Relaxed point defects in ZnAlAsSe (R3m)

Each is one defect in a periodic cell, named by the atoms that it adds and removes. Nearby atoms may have rearranged, and its site needn't be the most stable one. Unless it was free, the lattice is the bulk crystal's, which may come from another functional.

One Se vacancy (Al12As12Se11Zn12, charge +2), relaxed in r2SCAN+rVV10:
47
Lattice="-7.9937 2.3076 -6.5216 -1.9984 -8.0765 -6.5216 -9.9921 1.1538 6.5216" pbc="T T T"
As -9.977 -5.76 -10.576
Al -10.024 -3.442 -9.854
Se -4.014 -6.897 -7.431
Se -9.988 -3.466 -7.421
Se -5.985 -3.454 -7.43
Se -13.982 -3.425 -7.447
Se -7.979 -0.021 -7.429
Zn -11.99 -4.609 -6.556
Zn -7.979 -4.599 -6.552
Zn -4.018 -4.606 -6.499
Zn -10.009 -1.174 -6.535
Zn -5.998 -1.175 -6.496
Zn -13.959 -1.133 -6.505
Zn -15.568 -4.857 -6.364
Zn -8.426 2.064 -6.347
As -16.002 -4.609 -4.066
As -12.037 -4.587 -4.112
As -7.963 -4.599 -4.113
As -4.012 -4.608 -4.105
As -17.987 -1.172 -4.067
As -5.995 -1.171 -4.102
As -13.974 -1.147 -4.11
As -9.988 -1.128 -4.126
As -11.966 2.297 -4.128
Al -9.997 -5.774 -3.831
Al -5.983 -5.801 -3.364
Al -11.961 -2.273 -3.358
Al -8.014 -2.283 -3.366
Al -13.942 1.16 -3.358
Al -13.996 -5.801 -3.333
Al -15.951 -2.288 -3.336
Al -4.003 -2.313 -3.326
Al -5.994 1.116 -3.332
Al -9.985 1.158 -3.301
Se -12.018 -2.318 -0.926
Se -7.961 -2.32 -0.929
Se -3.986 -2.304 -0.903
Se -14.009 1.132 -0.925
Se -10.004 1.144 -0.876
Se -5.998 1.164 -0.898
Zn -12.009 -0.013 -0.009
Zn -7.985 -0.006 -0.032
Zn -4.027 -0.007 -0.016
Zn -9.991 -2.986 0.155
As -7.991 -0.056 2.411
As -12.007 -0.01 2.401
Al -10.023 -1.147 3.189

One Se vacancy (Al12As12Se11Zn12, charge -2), loosely relaxed in r2SCAN+rVV10:
47
Lattice="-7.9937 2.3076 -6.5216 -1.9984 -8.0765 -6.5216 -9.9921 1.1538 6.5216" pbc="T T T"
As -9.972 -5.733 -10.698
Al -9.951 -3.463 -9.805
Se -4.056 -6.878 -7.488
Se -6.065 -3.477 -7.455
Se -13.934 -3.54 -7.373
Se -9.98 -3.389 -7.36
Se -7.934 0.267 -7.388
Zn -16.448 -4.431 -7.11
Zn -4.05 -4.592 -6.554
Zn -8.043 -4.666 -6.465
Zn -9.903 -1.018 -6.51
Zn -11.908 -4.634 -6.346
As -16.042 -4.591 -4.411
As -3.963 -4.621 -4.117
As -13.972 -1.233 -4.133
As -9.97 -1.158 -4.086
As -6.01 -1.166 -4.121
As -18.002 -1.119 -4.11
As -11.987 2.293 -4.108
As -7.993 -4.681 -4.033
As -11.803 -4.746 -3.893
Al -14.023 -5.694 -3.42
Al -16.027 -2.356 -3.404
Al -3.982 -2.297 -3.358
Al -9.951 1.173 -3.357
Al -5.968 1.186 -3.405
Al -5.938 -5.774 -3.285
Al -11.965 -2.372 -3.314
Al -7.981 -2.357 -3.286
Al -13.977 1.071 -3.337
Al -9.723 -5.99 -2.77
Se -8.14 -2.488 -0.861
Se -12.036 -2.258 -0.888
Se -4.005 -2.314 -0.909
Se -13.987 1.123 -0.916
Se -6.022 1.116 -0.935
Se -9.953 1.177 -0.898
Zn -11.593 -6.155 -0.083
Zn -16.04 0.021 -0.051
Zn -10.421 -3.992 -0.011
Zn -6.041 -3.523 -0.037
Zn -8.03 -0.131 -0.015
Zn -11.987 0.024 -0.008
Zn -3.995 0.015 -0.014
As -11.975 0.024 2.41
As -7.95 -0.015 2.415
Al -9.957 -1.128 3.227

One Se vacancy (Al12As12Se11Zn12, charge -1, atomic moments summing to 0.5 μB), relaxed in r2SCAN+rVV10:
47
Lattice="-7.9937 2.3076 -6.5216 -1.9984 -8.0765 -6.5216 -9.9921 1.1538 6.5216" pbc="T T T"
As -9.945 -5.723 -10.744
Al -9.976 -3.466 -9.822
Se -3.955 -6.903 -7.473
Se -14.011 -3.523 -7.373
Se -6.075 -3.492 -7.424
Se -10 -3.416 -7.376
Se -7.942 0.216 -7.415
Zn -16.418 -4.441 -6.899
Zn -4.041 -4.607 -6.554
Zn -6.049 -1.145 -6.566
Zn -9.918 -1.048 -6.533
Zn -8.069 -4.677 -6.447
Zn -11.955 -4.644 -6.402
As -16.035 -4.597 -4.326
As -3.986 -4.623 -4.117
As -18.003 -1.159 -4.13
As -13.985 -1.208 -4.115
As -9.973 -1.155 -4.107
As -6.015 -1.17 -4.118
As -11.983 2.301 -4.108
As -11.856 -4.701 -3.952
As -8.022 -4.669 -4
Al -14.009 -5.722 -3.405
Al -16.019 -2.348 -3.364
Al -3.99 -2.301 -3.358
Al -9.941 1.177 -3.4
Al -5.98 1.171 -3.385
Al -5.963 -5.773 -3.288
Al -11.973 -2.339 -3.318
Al -7.992 -2.335 -3.277
Al -13.976 1.099 -3.33
Al -9.865 -5.904 -2.869
Se -12.01 -2.294 -0.889
Se -4.004 -2.307 -0.91
Se -5.997 1.116 -0.922
Se -14.004 1.151 -0.908
Se -9.944 1.177 -0.931
Se -8.123 -2.449 -0.839
Zn -11.503 -6.326 -0.144
Zn -10.256 -3.923 -0.046
Zn -6.026 -3.501 -0.021
Zn -8.015 -0.073 0.01
Zn -11.982 0.026 -0.025
Zn -3.952 0.013 -0.009
As -11.983 0.014 2.394
As -7.966 0.002 2.448
Al -9.975 -1.146 3.196

One Se vacancy (Al12As12Se11Zn12, charge -3, atomic moments summing to 0.5 μB), relaxed in r2SCAN+rVV10:
47
Lattice="-7.9937 2.3076 -6.5216 -1.9984 -8.0765 -6.5216 -9.9921 1.1538 6.5216" pbc="T T T"
As -9.976 -5.753 -10.678
Al -9.935 -3.453 -9.862
Se -3.983 -6.923 -7.455
Se -6.048 -3.486 -7.473
Se -13.985 -3.52 -7.375
Se -9.981 -3.435 -7.402
Se -7.969 0.116 -7.427
Zn -16.647 -4.516 -7
Zn -9.92 -1.096 -6.524
Zn -11.976 -4.612 -6.392
Zn -8.02 -4.645 -6.447
As -16.029 -4.607 -4.346
As -17.999 -1.168 -4.293
As -3.976 -4.62 -4.125
As -13.996 -1.168 -4.134
As -9.984 -1.16 -4.091
As -5.991 -1.146 -4.129
As -11.987 2.307 -4.086
As -8.013 -4.639 -4.014
As -11.841 -4.699 -3.941
Al -14.01 -5.699 -3.386
Al -16.039 -2.337 -3.428
Al -3.976 -2.297 -3.353
Al -5.967 1.192 -3.365
Al -5.967 -5.75 -3.275
Al -12.007 -2.34 -3.32
Al -7.963 -2.314 -3.276
Al -14.019 1.14 -3.319
Al -9.959 1.165 -3.334
Al -9.8 -5.738 -2.553
Se -8.067 -2.355 -0.856
Se -12.023 -2.271 -0.898
Se -3.996 -2.31 -0.901
Se -13.97 1.104 -0.897
Se -5.99 1.133 -0.903
Se -9.961 1.171 -0.881
Zn -10.336 -4.139 -0.382
Zn -11.428 -6.424 -0.084
Zn -14.013 -3.464 -0.053
Zn -16.019 0.001 -0.06
Zn -6.044 -3.504 -0.041
Zn -11.994 -0.005 0.003
Zn -3.954 0.024 0.004
Zn -7.997 -0.052 0.085
As -11.966 0.015 2.422
As -7.983 0.128 2.528
Al -9.941 -1.188 3.169

One As vacancy (Al12As11Se12Zn12, charge +3), relaxed in r2SCAN+rVV10:
47
Lattice="-7.9937 2.3076 -6.5216 -1.9984 -8.0765 -6.5216 -9.9921 1.1538 6.5216" pbc="T T T"
Al -9.98 -2.92 -9.661
Se -4.05 -6.885 -7.422
Se -14.011 -3.455 -7.395
Se -9.991 -3.502 -7.388
Se -5.965 -3.439 -7.392
Se -7.993 -0.065 -7.421
Zn -15.995 -4.657 -6.562
Zn -12.057 -4.599 -6.508
Zn -7.93 -4.574 -6.507
Zn -14.005 -1.164 -6.503
Zn -10.055 -1.143 -6.548
As -17.925 -1.176 -4.15
As -15.976 -4.552 -4.15
As -11.978 -4.627 -4.11
As -7.974 -4.605 -4.11
As -4.035 -4.633 -4.145
As -9.962 -1.207 -4.145
As -6.028 -1.18 -4.142
As -13.974 -1.146 -4.106
As -12.022 2.36 -4.146
Al -13.982 -5.755 -3.364
Al -9.965 -5.753 -3.362
Al -4.002 -2.312 -3.36
Al -6.01 -5.753 -3.274
Al -15.939 -2.28 -3.274
Al -12 -2.33 -3.348
Al -7.986 -2.33 -3.275
Al -14.014 1.156 -3.348
Al -10.456 0.886 -3.16
Al -5.519 0.893 -3.138
Se -9.972 -5.752 -0.903
Se -11.975 -2.273 -0.916
Se -7.999 -2.335 -0.875
Se -4.029 -2.325 -0.925
Se -13.958 1.158 -0.916
Se -9.959 1.168 -0.88
Se -6.03 1.178 -0.866
Zn -13.933 -3.412 -0.035
Zn -10.039 -3.438 -0.041
Zn -8.007 -0.074 0.013
Zn -4.017 -0.054 -0.027
Zn -15.922 0.032 -0.031
Zn -11.993 0.007 0.026
As -11.995 -0.003 2.428
As -7.997 0.017 2.411
Al -9.976 -1.155 3.158
Zn -10.012 1.141 5.847

One As vacancy (Al12As11Se12Zn12, charge -3), relaxed in r2SCAN+rVV10:
47
Lattice="-7.9937 2.3076 -6.5216 -1.9984 -8.0765 -6.5216 -9.9921 1.1538 6.5216" pbc="T T T"
Zn -9.802 -5.643 -12.253
Al -10.273 -3.961 -10.092
Se -13.989 -3.461 -7.454
Se -6.023 -3.479 -7.486
Se -10.014 -3.426 -7.49
Se -3.93 -6.946 -7.422
Se -7.977 0.079 -7.419
Zn -8.074 -4.66 -6.598
Zn -4.044 -4.655 -6.557
Zn -6.052 -1.175 -6.565
Zn -16.013 -4.588 -6.532
Zn -11.942 -4.59 -6.512
Zn -9.917 -1.158 -6.492
As -8.056 -4.649 -4.166
As -16.207 -4.687 -4.115
As -4.028 -4.589 -4.137
As -12.046 -4.541 -4.093
As -18.155 -1.308 -4.116
As -14.004 -1.161 -4.121
As -5.989 -1.191 -4.144
As -9.904 -0.923 -4.069
As -11.749 2.27 -4.071
Al -6.569 1.161 -3.57
Al -10.057 -5.806 -3.357
Al -6.018 -5.776 -3.406
Al -16.065 -2.354 -3.406
Al -8.011 -2.32 -3.405
Al -11.906 -2.198 -3.354
Al -13.852 1.173 -3.354
Al -14.1 -5.724 -3.308
Al -3.99 -2.302 -3.346
Al -9.234 1.595 -3.301
Se -5.979 1.12 -0.972
Se -10.005 -5.78 -0.946
Se -11.985 -2.287 -0.91
Se -7.992 -2.303 -0.93
Se -3.977 -2.296 -0.902
Se -13.963 1.141 -0.909
Se -9.951 1.179 -0.856
Zn -9.975 -3.502 -0.011
Zn -5.987 -3.457 -0.032
Zn -11.947 0.018 0.016
Zn -7.95 0.034 0.014
Zn -3.972 0.068 0.028
As -7.96 -0.087 2.433
As -11.967 0.014 2.433
Al -10.012 -1.274 3.217

One As vacancy (Al12As11Se12Zn12, charge +1), relaxed in r2SCAN+rVV10:
47
Lattice="-7.9937 2.3076 -6.5216 -1.9984 -8.0765 -6.5216 -9.9921 1.1538 6.5216" pbc="T T T"
Al -10.038 -3.655 -9.824
Se -4.051 -6.883 -7.421
Se -14.005 -3.469 -7.418
Se -10.004 -3.499 -7.406
Se -5.99 -3.459 -7.404
Se -7.989 -0.071 -7.42
Zn -15.989 -4.629 -6.519
Zn -12.017 -4.618 -6.484
Zn -7.997 -4.611 -6.505
Zn -14.01 -1.172 -6.524
Zn -10.042 -1.165 -6.52
As -16.111 -4.589 -4.106
As -12.025 -4.56 -4.077
As -8.017 -4.625 -4.103
As -3.973 -4.643 -4.09
As -18.034 -1.281 -4.102
As -13.973 -1.142 -4.11
As -6.01 -1.123 -4.088
As -9.923 -1.037 -4.112
As -11.865 2.316 -4.114
Al -10.028 -5.79 -3.379
Al -14.058 -5.741 -3.36
Al -6.004 -5.759 -3.343
Al -15.968 -2.293 -3.317
Al -7.996 -2.315 -3.341
Al -3.975 -2.296 -3.338
Al -11.943 -2.228 -3.325
Al -13.902 1.159 -3.323
Al -6.154 1.202 -3.295
Al -9.701 1.334 -3.335
Se -9.987 -5.76 -0.912
Se -11.974 -2.285 -0.893
Se -8.001 -2.317 -0.895
Se -4.016 -2.316 -0.91
Se -13.96 1.156 -0.891
Se -9.949 1.182 -0.897
Se -6.035 1.165 -0.88
Zn -13.971 -3.413 0.024
Zn -10.001 -3.446 0.008
Zn -15.936 -0.011 0.025
Zn -11.961 0.016 -0.009
Zn -8.014 -0.023 0.037
Zn -4.028 -0.032 -0.001
As -7.97 -0.059 2.444
As -11.968 0.015 2.411
Al -10.008 -1.233 3.161
Zn -10.022 1.134 5.932

One As vacancy (Al12As11Se12Zn12, charge -1), loosely relaxed in r2SCAN+rVV10:
47
Lattice="-7.9937 2.3076 -6.5216 -1.9984 -8.0765 -6.5216 -9.9921 1.1538 6.5216" pbc="T T T"
Zn -10.052 -5.067 -12.287
Al -10.034 -3.505 -10.257
Se -10.011 -3.588 -7.694
Se -6.078 -3.414 -7.461
Se -4.001 -6.883 -7.426
Se -14.011 -3.494 -7.44
Se -8.017 0.198 -7.287
Zn -9.913 -1.257 -6.653
Zn -8.066 -4.663 -6.587
Zn -11.97 -4.648 -6.58
Zn -4.101 -4.573 -6.575
Zn -13.97 -1.179 -6.554
Zn -16.049 -4.601 -6.492
Zn -6.068 -1.105 -6.547
As -4.07 -4.54 -4.161
As -9.935 -1.242 -4.202
As -8.031 -4.723 -4.149
As -16.294 -4.648 -4.075
As -12.071 -4.615 -4.145
As -13.992 -1.176 -4.126
As -5.994 -1.197 -4.126
As -17.991 -1.044 -4.116
As -11.659 2.197 -4.071
Al -5.977 -5.843 -3.383
Al -14.151 -5.73 -3.352
Al -7.956 -2.416 -3.398
Al -16.053 -2.31 -3.373
Al -11.968 -2.305 -3.363
Al -9.382 1.046 -3.38
Al -10.068 -5.79 -3.307
Al -3.976 -2.271 -3.344
Al -13.802 1.138 -3.319
Al -6.515 1.06 -3.313
Se -11.998 -2.308 -0.923
Se -7.953 -2.303 -0.946
Se -3.96 -2.34 -0.914
Se -13.957 1.148 -0.887
Se -9.904 1.102 -0.93
Se -5.977 1.084 -0.883
Se -10.06 -5.742 -0.847
Zn -9.942 -3.408 -0.018
Zn -11.949 -0.004 -0.014
Zn -3.935 -0.027 0.038
Zn -7.955 -0.015 0.08
As -11.951 0.026 2.415
As -7.888 -0.042 2.491
Al -9.953 -1.082 3.322

One As vacancy (Al12As11Se12Zn12, charge -2, atomic moments summing to 0.4 μB), relaxed in r2SCAN+rVV10:
47
Lattice="-7.9937 2.3076 -6.5216 -1.9984 -8.0765 -6.5216 -9.9921 1.1538 6.5216" pbc="T T T"
Zn -9.94 -5.392 -12.319
Al -10.196 -3.831 -10.182
Se -10.012 -3.503 -7.581
Se -6.051 -3.446 -7.472
Se -3.961 -6.911 -7.436
Se -13.998 -3.475 -7.443
Se -7.992 0.144 -7.35
Zn -8.072 -4.661 -6.588
Zn -4.067 -4.612 -6.573
Zn -9.912 -1.208 -6.554
Zn -16.026 -4.594 -6.513
Zn -11.947 -4.614 -6.536
Zn -6.059 -1.141 -6.548
As -8.06 -4.681 -4.152
As -4.047 -4.582 -4.154
As -16.24 -4.67 -4.096
As -12.059 -4.564 -4.113
As -18.112 -1.218 -4.109
As -14.002 -1.168 -4.121
As -5.986 -1.208 -4.127
As -9.913 -1.026 -4.121
As -11.707 2.249 -4.078
Al -6.011 -5.798 -3.394
Al -7.999 -2.358 -3.4
Al -16.068 -2.333 -3.389
Al -11.927 -2.231 -3.36
Al -6.507 1.1 -3.419
Al -9.262 1.407 -3.36
Al -10.075 -5.806 -3.332
Al -14.118 -5.729 -3.335
Al -3.973 -2.301 -3.346
Al -13.824 1.157 -3.34
Se -10.031 -5.761 -0.892
Se -11.993 -2.289 -0.918
Se -7.978 -2.301 -0.934
Se -3.964 -2.324 -0.908
Se -13.962 1.147 -0.9
Se -5.973 1.099 -0.922
Se -9.919 1.157 -0.902
Zn -5.986 -3.468 -0.03
Zn -9.967 -3.449 -0.006
Zn -11.944 0.015 -0.004
Zn -7.958 0.01 0.045
Zn -3.942 0.018 0.024
As -11.954 0.018 2.42
As -7.931 -0.075 2.463
Al -9.989 -1.204 3.266

One As vacancy (Al12As11Se12Zn12, charge -4, atomic moments summing to 0.4 μB), relaxed in r2SCAN+rVV10:
47
Lattice="-7.9937 2.3076 -6.5216 -1.9984 -8.0765 -6.5216 -9.9921 1.1538 6.5216" pbc="T T T"
Zn -9.915 -5.723 -12.218
Al -10.093 -4.123 -10.095
Se -13.98 -3.467 -7.451
Se -10.001 -3.455 -7.481
Se -5.999 -3.467 -7.461
Se -3.953 -6.955 -7.434
Se -7.997 0.05 -7.43
Zn -8.057 -4.643 -6.561
Zn -4.037 -4.68 -6.509
Zn -16.018 -4.579 -6.516
Zn -11.935 -4.624 -6.519
Zn -9.943 -1.189 -6.5
Zn -6.063 -1.162 -6.51
As -16.144 -4.662 -4.104
As -3.924 -4.665 -4.095
As -12.02 -4.585 -4.094
As -7.996 -4.615 -4.131
As -18.106 -1.264 -4.106
As -13.991 -1.155 -4.118
As -6.004 -1.065 -4.095
As -9.954 -0.979 -4.081
As -11.821 2.256 -4.084
Al -6.619 1.399 -3.571
Al -9.315 1.546 -3.46
Al -5.962 -5.787 -3.409
Al -16.034 -2.333 -3.399
Al -7.994 -2.268 -3.409
Al -4.041 -2.332 -3.388
Al -11.919 -2.242 -3.358
Al -13.897 1.183 -3.361
Al -10 -5.772 -3.334
Al -14.079 -5.738 -3.322
Se -5.995 1.152 -0.958
Se -10.02 -5.786 -0.928
Se -11.99 -2.307 -0.911
Se -7.99 -2.289 -0.929
Se -3.986 -2.299 -0.918
Se -13.984 1.149 -0.913
Se -9.975 1.168 -0.911
Zn -9.968 -3.505 0.003
Zn -5.985 -3.455 -0.033
Zn -11.949 0.019 0
Zn -7.977 0.062 0.001
Zn -4.003 0.068 0.018
As -11.99 -0.001 2.418
As -7.983 -0.038 2.428
Al -10.01 -1.247 3.202

One Zn vacancy (Al12As12Se12Zn11, charge -2), loosely relaxed in r2SCAN+rVV10:
47
Lattice="-7.9937 2.3076 -6.5216 -1.9984 -8.0765 -6.5216 -9.9921 1.1538 6.5216" pbc="T T T"
As -9.993 -5.77 -10.798
Al -9.98 -3.551 -9.878
Se -3.904 -6.989 -7.402
Se -13.983 -3.47 -7.42
Se -9.992 -3.454 -7.421
Se -5.986 -3.46 -7.422
Se -8 0.11 -7.405
Zn -4.014 -4.721 -6.555
Zn -9.913 -1.114 -6.557
Zn -6.089 -1.121 -6.562
Zn -16.056 -4.574 -6.542
Zn -11.98 -4.618 -6.498
Zn -7.996 -4.613 -6.53
As -15.991 -4.623 -4.112
As -11.99 -4.625 -4.086
As -7.989 -4.614 -4.11
As -3.981 -4.622 -4.117
As -17.99 -1.158 -4.112
As -13.985 -1.154 -4.108
As -9.989 -1.141 -4.115
As -5.992 -1.139 -4.121
As -11.977 2.302 -4.115
Al -9.91 1.199 -3.355
Al -6.066 1.206 -3.357
Al -14.008 -5.764 -3.262
Al -9.972 -5.76 -3.259
Al -5.978 -5.768 -3.344
Al -15.994 -2.315 -3.34
Al -11.974 -2.308 -3.33
Al -7.982 -2.295 -3.344
Al -3.994 -2.306 -3.346
Al -13.979 1.164 -3.331
Se -10.055 -5.811 -0.88
Se -11.988 -2.319 -0.894
Se -7.994 -2.299 -0.897
Se -3.993 -2.301 -0.902
Se -13.989 1.152 -0.896
Se -9.99 1.158 -0.899
Se -5.994 1.152 -0.9
Zn -9.983 -3.551 -0.02
Zn -5.989 -3.461 -0.011
Zn -11.997 -0.01 0.004
Zn -7.995 0.01 0.023
Zn -3.93 0.06 -0.034
As -11.982 0.003 2.416
As -8 0.002 2.435
Al -9.996 -1.177 3.257

One Al vacancy (Al11As12Se12Zn12, charge -3), loosely relaxed in r2SCAN+rVV10:
47
Lattice="-7.9937 2.3076 -6.5216 -1.9984 -8.0765 -6.5216 -9.9921 1.1538 6.5216" pbc="T T T"
As -10.008 -5.783 -10.615
Al -9.976 -3.466 -9.834
Se -3.977 -6.94 -7.44
Se -13.992 -3.467 -7.445
Se -9.993 -3.483 -7.411
Se -5.979 -3.456 -7.433
Se -7.999 0.018 -7.44
Zn -19.865 -4.552 -6.522
Zn -16.098 -4.532 -6.537
Zn -9.982 -1.166 -6.525
Zn -12.052 -4.618 -6.392
Zn -7.961 -4.606 -6.389
As -15.975 -4.624 -4.108
As -3.984 -4.626 -4.115
As -9.993 -1.187 -4.109
As -17.984 -1.146 -4.105
As -13.967 -1.145 -4.106
As -5.995 -1.145 -4.117
As -12.015 2.317 -4.111
As -11.768 -4.786 -4.026
As -8.164 -4.721 -4.023
Al -13.891 -5.711 -3.401
Al -6.069 -5.699 -3.394
Al -11.997 -2.459 -3.411
Al -7.966 -2.416 -3.396
Al -15.971 -2.303 -3.36
Al -3.979 -2.301 -3.364
Al -14.118 1.218 -3.41
Al -10.029 1.128 -3.34
Al -5.986 1.162 -3.316
Se -9.996 -5.773 -1.028
Se -11.965 -2.328 -0.926
Se -8 -2.315 -0.926
Se -4 -2.313 -0.919
Se -9.997 1.144 -0.911
Se -13.99 1.181 -0.926
Se -6.008 1.154 -0.894
Zn -9.981 -3.602 -0.012
Zn -13.959 -3.475 -0.022
Zn -6.033 -3.484 -0.003
Zn -15.982 0.028 -0.026
Zn -12.011 -0.015 -0.026
Zn -3.996 0.013 -0.006
Zn -8.019 -0.064 0.129
As -11.98 0.003 2.401
As -8.026 0.27 2.495
Al -9.89 -1.105 3.12

One Al vacancy (Al11As12Se12Zn12, charge -2, atomic moments summing to 0.5 μB), loosely relaxed in r2SCAN+rVV10:
47
Lattice="-7.9937 2.3076 -6.5216 -1.9984 -8.0765 -6.5216 -9.9921 1.1538 6.5216" pbc="T T T"
As -9.983 -5.768 -10.625
Al -9.997 -3.45 -9.849
Se -3.962 -6.934 -7.439
Se -14.01 -3.485 -7.413
Se -10.024 -3.458 -7.425
Se -6.001 -3.473 -7.432
Se -7.979 0.038 -7.437
Zn -16.112 -4.574 -6.509
Zn -8.017 -4.634 -6.541
Zn -9.964 -1.143 -6.538
Zn -12.045 -4.62 -6.393
As -15.946 -4.657 -4.092
As -8.064 -4.662 -4.134
As -4.034 -4.622 -4.119
As -14.001 -1.166 -4.106
As -10.027 -1.157 -4.121
As -6.017 -1.192 -4.124
As -17.997 -1.103 -4.093
As -12.006 2.27 -4.118
As -11.714 -4.744 -4.028
Al -13.846 -5.723 -3.383
Al -12.018 -2.428 -3.395
Al -16.01 -2.325 -3.366
Al -14.102 1.182 -3.394
Al -6.053 -5.807 -3.329
Al -8.05 -2.348 -3.329
Al -3.985 -2.305 -3.348
Al -9.994 1.146 -3.332
Al -5.984 1.134 -3.332
Se -9.969 -5.761 -1.018
Se -11.986 -2.321 -0.919
Se -8.021 -2.318 -0.891
Se -3.998 -2.311 -0.91
Se -6.004 1.12 -0.909
Se -13.991 1.156 -0.918
Se -9.988 1.151 -0.908
Zn -11.862 -6.845 -0.007
Zn -10.016 -3.598 0.011
Zn -13.973 -3.474 -0.026
Zn -6.029 -3.484 -0.005
Zn -15.986 0.008 -0.033
Zn -12.001 -0.013 -0.027
Zn -3.978 0.015 -0.014
Zn -8.017 -0.047 0.127
As -11.972 0.006 2.401
As -7.961 0.296 2.492
Al -9.877 -1.059 3.14

One interstitial Se atom (Al12As12Se13Zn12, charge -2), relaxed in r2SCAN+rVV10:
49
Lattice="-7.9937 2.3076 -6.5216 -1.9984 -8.0765 -6.5216 -9.9921 1.1538 6.5216" pbc="T T T"
As -9.996 -5.775 -10.674
Al -10.03 -3.466 -9.907
Se -3.932 -6.788 -7.5
Se -10.086 -3.419 -7.466
Se -7.852 -0.012 -7.492
Se -6.103 -3.529 -7.45
Se -14.201 -3.842 -7.253
Zn -8.165 -4.704 -6.596
Zn -16.21 -4.87 -6.453
Zn -12.032 -4.625 -6.51
Zn -14.501 -1.458 -6.384
Zn -9.812 -1.143 -6.443
As -3.907 -4.586 -4.288
As -5.92 -1.096 -4.274
As -8.051 -4.656 -4.206
As -16.017 -4.628 -4.075
As -11.98 -4.611 -4.112
As -18.005 -1.177 -4.078
As -9.819 -1.212 -4.051
As -13.96 -1.145 -4.107
As -11.951 2.47 -4.051
Al -13.981 -5.778 -3.389
Al -11.899 -2.285 -3.424
Al -9.999 1.142 -3.412
Al -6.017 1.12 -3.378
Al -13.924 1.209 -3.422
Al -9.991 -5.771 -3.342
Al -15.975 -2.304 -3.341
Al -3.947 -2.286 -3.257
Al -5.963 -5.522 -3.186
Al -7.745 -2.421 -3.182
Se -5.745 -3.348 -2.03
Se -12.063 -2.222 -1.003
Se -13.965 1.029 -1
Se -9.928 1.195 -0.967
Se -10.043 -5.797 -0.901
Se -3.319 -1.904 -0.884
Se -6.006 1.063 -0.936
Se -8.402 -2.289 -0.739
Zn -13.992 -3.388 -0.126
Zn -15.941 -0.053 -0.113
Zn -0.065 -0.034 -0.052
Zn -11.895 0.059 -0.071
Zn -8.026 -0.017 0.014
Zn -10.294 -3.517 0.062
Zn -3.895 0.174 0.077
As -11.954 0.014 2.317
As -7.981 0.002 2.412
Al -9.989 -1.149 3.138

One interstitial Se atom (Al12As12Se13Zn12, charge -1, atomic moments summing to 0.6 μB), relaxed in r2SCAN+rVV10:
49
Lattice="-7.9937 2.3076 -6.5216 -1.9984 -8.0765 -6.5216 -9.9921 1.1538 6.5216" pbc="T T T"
As -9.982 -5.765 -10.658
Al -10.001 -3.46 -9.886
Se -3.951 -6.867 -7.498
Se -7.92 0.005 -7.497
Se -10.075 -3.457 -7.441
Se -6.108 -3.53 -7.436
Se -14.204 -3.823 -7.278
Zn -16.212 -4.865 -6.46
Zn -8.12 -4.687 -6.524
Zn -12.047 -4.643 -6.503
Zn -9.847 -1.195 -6.465
Zn -14.567 -1.497 -6.329
As -3.902 -4.609 -4.289
As -5.939 -1.078 -4.274
As -16 -4.62 -4.082
As -11.957 -4.612 -4.108
As -7.983 -4.615 -4.116
As -17.99 -1.166 -4.083
As -9.839 -1.199 -4.069
As -13.965 -1.145 -4.081
As -11.95 2.45 -4.066
Al -3.913 -2.264 -3.461
Al -13.966 -5.772 -3.4
Al -11.905 -2.291 -3.414
Al -9.99 1.148 -3.416
Al -5.999 1.145 -3.359
Al -13.932 1.21 -3.411
Al -9.961 -5.754 -3.32
Al -15.975 -2.305 -3.328
Al -5.906 -5.548 -3.169
Al -7.745 -2.355 -3.163
Se -5.598 -3.265 -1.875
Se -12.088 -2.262 -0.995
Se -3.356 -1.933 -1.029
Se -14.008 1.033 -0.992
Se -9.951 1.187 -0.98
Se -10.041 -5.793 -0.89
Se -6.035 1.081 -0.916
Se -8.386 -2.3 -0.756
Zn -14.024 -3.446 -0.136
Zn -15.999 -0.051 -0.121
Zn -11.927 0.041 -0.131
Zn -8.055 -0.016 0.022
Zn -0.031 -0.023 -0.025
Zn -10.296 -3.516 0.057
Zn -3.962 0.154 0.059
As -11.915 0.04 2.252
As -7.971 0.024 2.416
Al -9.979 -1.138 3.123

One interstitial As atom (Al12As13Se12Zn12, charge +1), loosely relaxed in r2SCAN+rVV10:
49
Lattice="-7.9937 2.3076 -6.5216 -1.9984 -8.0765 -6.5216 -9.9921 1.1538 6.5216" pbc="T T T"
As -10.036 -5.683 -10.615
Al -10.028 -3.376 -9.881
Se -10.071 -3.389 -7.454
Se -6.057 -3.388 -7.462
Se -3.994 -6.864 -7.39
Se -8.017 0.057 -7.436
Se -14.074 -3.751 -6.936
Zn -8.043 -4.574 -6.658
Zn -10.015 -1.074 -6.563
Zn -2.022 -8.051 -6.502
Zn -6.053 -1.107 -6.532
Zn -11.864 -4.721 -6.398
Zn -16.196 -4.803 -6.299
As -3.738 -4.244 -4.406
As -8.033 -4.539 -4.237
As -13.999 -1.228 -4.163
As -9.956 -1.101 -4.161
As -12.032 2.106 -4.154
As -18.014 -1.088 -4.129
As -6.005 -1.011 -4.141
As -11.841 -4.57 -4.015
As -16.021 -4.616 -3.944
Al -16.034 -2.273 -3.371
Al -11.927 -2.241 -3.376
Al -7.975 -2.233 -3.365
Al -3.901 -2.017 -3.405
Al -13.902 -5.639 -3.297
Al -14.039 1.025 -3.328
Al -9.947 1.147 -3.316
Al -6.06 1.233 -3.272
Al -9.908 -5.829 -3.234
As -5.794 -4.21 -3.162
Al -6.148 -6.433 -2.739
Se -11.934 -2.243 -0.964
Se -7.994 -2.335 -0.923
Se -4.004 -2.241 -0.948
Se -14.007 1.098 -0.9
Se -9.954 1.133 -0.895
Se -6.059 1.168 -0.858
Se -9.972 -5.782 -0.827
Zn -14.001 -3.348 -0.249
Zn -5.997 -3.524 -0.078
Zn -4.023 0.077 -0.058
Zn -10.002 -3.441 -0.013
Zn -8.002 -0.064 0.024
Zn -11.978 0.027 -0.001
As -7.959 -0.02 2.428
As -11.875 0.191 2.393
Al -9.984 -1.098 3.186
